Relaxed surfaces of Pd5SiAl (P4/mmm)

Miller indices refer to the conventional cell with roughly a = 3.9 Å, c = 6.5 Å. A slab's termination, or an adsorbate's site, needn't be the most stable one. Unless it was free, the lattice is the bulk crystal's, which may come from another functional.

A (001) slab with O added as an adsorbate (4 Al, 1 O, 20 Pd and 4 Si atoms), relaxed in RPBE with the first 20 atoms held:
29
Lattice="5.6256 0 0 0 5.6256 0 0 0 26.0513" pbc="T T F"
Pd 1.807 1.006 6.081
Pd 4.619 1.807 6.081
Pd 1.006 3.819 6.081
Pd 3.819 4.619 6.081
Si 0 0 7.352
Si 2.813 2.813 7.352
Pd 3.913 1.1 8.763
Pd 1.1 1.713 8.763
Pd 4.526 3.913 8.763
Pd 1.713 4.526 8.763
Pd 0 0 10.788
Al 2.813 0 10.788
Al 0 2.813 10.788
Pd 2.813 2.813 10.788
Pd 1.406 1.406 12.764
Pd 4.219 1.406 12.764
Pd 1.406 4.219 12.764
Pd 4.219 4.219 12.764
Si 0 0 14.224
Si 2.813 2.813 14.224
Pd 4.226 1.413 15.578
Pd 1.402 4.214 15.579
Pd 1.413 1.402 15.803
Pd 4.215 4.226 15.803
Al 3.035 0.222 17.587
Al 5.42 2.607 17.583
Pd 2.4 3.233 17.908
Pd 0.42 5.213 17.908
O 4.228 1.415 18.341

A (001) slab with O added as an adsorbate (4 Al, 1 O, 20 Pd and 4 Si atoms), relaxed in RPBE with the first 20 atoms held:
29
Lattice="5.6256 0 0 0 5.6256 0 0 0 26.0513" pbc="T T F"
Pd 1.807 1.006 6.081
Pd 4.619 1.807 6.081
Pd 1.006 3.819 6.081
Pd 3.819 4.619 6.081
Si 0 0 7.352
Si 2.813 2.813 7.352
Pd 3.913 1.1 8.763
Pd 1.1 1.713 8.763
Pd 4.526 3.913 8.763
Pd 1.713 4.526 8.763
Pd 0 0 10.788
Al 2.813 0 10.788
Al 0 2.813 10.788
Pd 2.813 2.813 10.788
Pd 1.406 1.406 12.764
Pd 4.219 1.406 12.764
Pd 1.406 4.219 12.764
Pd 4.219 4.219 12.764
Si 0 0 14.224
Si 2.813 2.813 14.224
Pd 4.209 1.397 15.634
Pd 1.384 1.444 15.696
Pd 1.435 4.248 15.7
Pd 4.255 4.199 15.7
Al 2.809 0.002 17.326
Al 0.213 3.026 17.533
Pd 5.56 0.053 17.786
Pd 2.862 2.736 17.786
O 4.906 2.098 18.669

A (001) slab with CO added as an adsorbate (4 Al, 1 C, 1 O, 20 Pd and 4 Si atoms), relaxed in RPBE with the first 20 atoms held:
30
Lattice="5.6256 0 0 0 5.6256 0 0 0 26.0513" pbc="T T F"
Pd 1.807 1.006 6.081
Pd 4.619 1.807 6.081
Pd 1.006 3.819 6.081
Pd 3.819 4.619 6.081
Si 0 0 7.352
Si 2.813 2.813 7.352
Pd 3.913 1.1 8.763
Pd 1.1 1.713 8.763
Pd 4.526 3.913 8.763
Pd 1.713 4.526 8.763
Pd 0 0 10.788
Al 2.813 0 10.788
Al 0 2.813 10.788
Pd 2.813 2.813 10.788
Pd 1.406 1.406 12.764
Pd 4.219 1.406 12.764
Pd 1.406 4.219 12.764
Pd 4.219 4.219 12.764
Si 0 0 14.224
Si 2.813 2.813 14.224
Pd 1.413 1.413 15.698
Pd 4.213 1.413 15.701
Pd 1.413 4.212 15.695
Pd 4.212 4.213 15.698
Al 0.001 2.815 17.362
Al 2.811 5.625 17.362
Pd 0.006 5.619 17.728
Pd 2.803 2.823 17.929
C 2.817 2.805 19.864
O 2.822 2.797 21.018

A (001) slab with CO added as an adsorbate (4 Al, 1 C, 1 O, 20 Pd and 4 Si atoms), relaxed in RPBE with the first 18 atoms held:
30
Lattice="5.6256 0 0 0 5.6256 0 0 0 26.0513" pbc="T T F"
Pd 0 0 5.792
Pd 2.813 2.813 5.792
Al 2.813 0 6.164
Al 0 2.813 6.164
Pd 1.407 1.405 7.853
Pd 4.22 1.407 7.853
Pd 1.405 4.218 7.853
Pd 4.218 4.22 7.853
Si 0 0 9.327
Si 2.813 2.813 9.327
Pd 1.406 1.406 10.788
Pd 4.219 1.406 10.788
Pd 1.406 4.219 10.788
Pd 4.219 4.219 10.788
Pd 0 0 12.764
Al 2.813 0 12.764
Al 0 2.813 12.764
Pd 2.813 2.813 12.764
Pd 3.914 1.103 14.822
Pd 1.091 1.722 14.774
Pd 4.505 3.933 14.762
Pd 1.709 4.525 14.822
Si 2.818 2.814 16.189
Si 5.624 5.62 16.189
Pd 1.875 0.938 17.391
Pd 4.633 1.816 17.527
Pd 0.996 3.805 17.527
Pd 3.881 4.557 17.618
C 5.081 3.357 18.953
O 5.093 3.344 20.132

A (001) slab with CO added as an adsorbate (4 Al, 1 C, 1 O, 20 Pd and 4 Si atoms), relaxed in RPBE with the first 18 atoms held:
30
Lattice="5.6256 0 0 0 5.6256 0 0 0 26.0513" pbc="T T F"
Pd 0 0 5.792
Pd 2.813 2.813 5.792
Al 2.813 0 6.164
Al 0 2.813 6.164
Pd 1.407 1.405 7.853
Pd 4.22 1.407 7.853
Pd 1.405 4.218 7.853
Pd 4.218 4.22 7.853
Si 0 0 9.327
Si 2.813 2.813 9.327
Pd 1.406 1.406 10.788
Pd 4.219 1.406 10.788
Pd 1.406 4.219 10.788
Pd 4.219 4.219 10.788
Pd 0 0 12.764
Al 2.813 0 12.764
Al 0 2.813 12.764
Pd 2.813 2.813 12.764
Pd 3.914 1.101 14.759
Pd 1.104 1.709 14.833
Pd 4.522 3.916 14.833
Pd 1.71 4.523 14.759
Si 2.813 2.814 16.193
Si 0.001 5.625 16.193
Pd 4.641 1.828 17.449
Pd 1.84 0.975 17.537
Pd 0.996 3.808 17.463
Pd 3.789 4.651 17.538
C 2.793 5.606 19.099
O 2.792 5.604 20.269

A (001) slab (4 Al, 20 Pd and 4 Si atoms), relaxed in RPBE with the first 20 atoms held:
28
Lattice="5.6256 0 0 0 5.6256 0 0 0 26.0513" pbc="T T F"
Pd 1.807 1.006 6.081
Pd 4.619 1.807 6.081
Pd 1.006 3.819 6.081
Pd 3.819 4.619 6.081
Si 0 0 7.352
Si 2.813 2.813 7.352
Pd 3.913 1.1 8.763
Pd 1.1 1.713 8.763
Pd 4.526 3.913 8.763
Pd 1.713 4.526 8.763
Pd 0 0 10.788
Al 2.813 0 10.788
Al 0 2.813 10.788
Pd 2.813 2.813 10.788
Pd 1.406 1.406 12.764
Pd 4.219 1.406 12.764
Pd 1.406 4.219 12.764
Pd 4.219 4.219 12.764
Si 0 0 14.224
Si 2.813 2.813 14.224
Pd 1.407 1.405 15.7
Pd 4.22 1.407 15.703
Pd 1.405 4.218 15.696
Pd 4.218 4.22 15.7
Al 0.002 2.815 17.397
Al 2.811 5.624 17.397
Pd 2.807 2.819 17.764
Pd 0.005 5.62 17.764
